Relaxed point defects in IrSnAs (Pmn21)

Each is one defect in a periodic cell, named by the atoms that it adds and removes. Nearby atoms may have rearranged, and its site needn't be the most stable one. Unless it was free, the lattice is the bulk crystal's, which may come from another functional.

One Sn vacancy (As16Ir16Sn15), relaxed in r2SCAN+rVV10:
47
Lattice="6.0939 -5.8049 -6.495 6.0939 5.8049 -6.495 6.0939 5.8049 6.495" pbc="T T T"
Ir 10.673 -1.265 -9.749
As 9.135 0.456 -8.851
As 12.188 0.212 -8.662
Sn 7.599 -2.434 -7.366
Sn 7.623 3.322 -7.397
Sn 10.667 3.357 -7.416
Sn 13.709 3.357 -7.416
Ir 6.094 1.28 -6.493
Ir 9.148 1.276 -6.501
Ir 12.188 1.262 -6.492
As 10.639 -0.452 -5.576
As 7.599 -0.437 -5.562
As 7.625 5.338 -5.63
As 16.751 5.338 -5.63
As 10.657 5.389 -5.604
As 13.719 5.389 -5.604
Sn 6.094 2.428 -4.112
Sn 9.145 2.443 -4.127
Sn 12.188 2.486 -4.122
Ir 7.609 4.54 -3.254
Ir 10.653 4.537 -3.255
Ir 13.723 4.537 -3.255
Ir 10.671 -1.301 -3.245
Ir 4.526 -1.225 -3.239
Ir 7.662 -1.225 -3.239
As 3.04 0.432 -2.352
As 6.094 0.427 -2.35
As 9.148 0.432 -2.352
As 12.188 0.404 -2.373
As 9.147 6.261 -2.356
As 12.188 6.241 -2.344
Sn 4.549 3.342 -0.856
Sn 7.639 3.342 -0.856
Sn 10.683 3.37 -0.871
Sn 10.658 9.127 -0.902
Ir 12.188 1.208 -0.088
Ir 3.001 1.285 -0.008
Ir 6.094 1.294 0.005
Ir 9.187 1.285 -0.008
Ir 9.134 7.08 -0.005
As 7.643 5.353 0.919
As 10.683 5.368 0.933
Sn 6.094 2.442 2.374
Sn 2.811 2.453 2.365
Sn 9.377 2.453 2.365
Sn 9.137 8.248 2.368
Ir 7.611 4.504 3.25
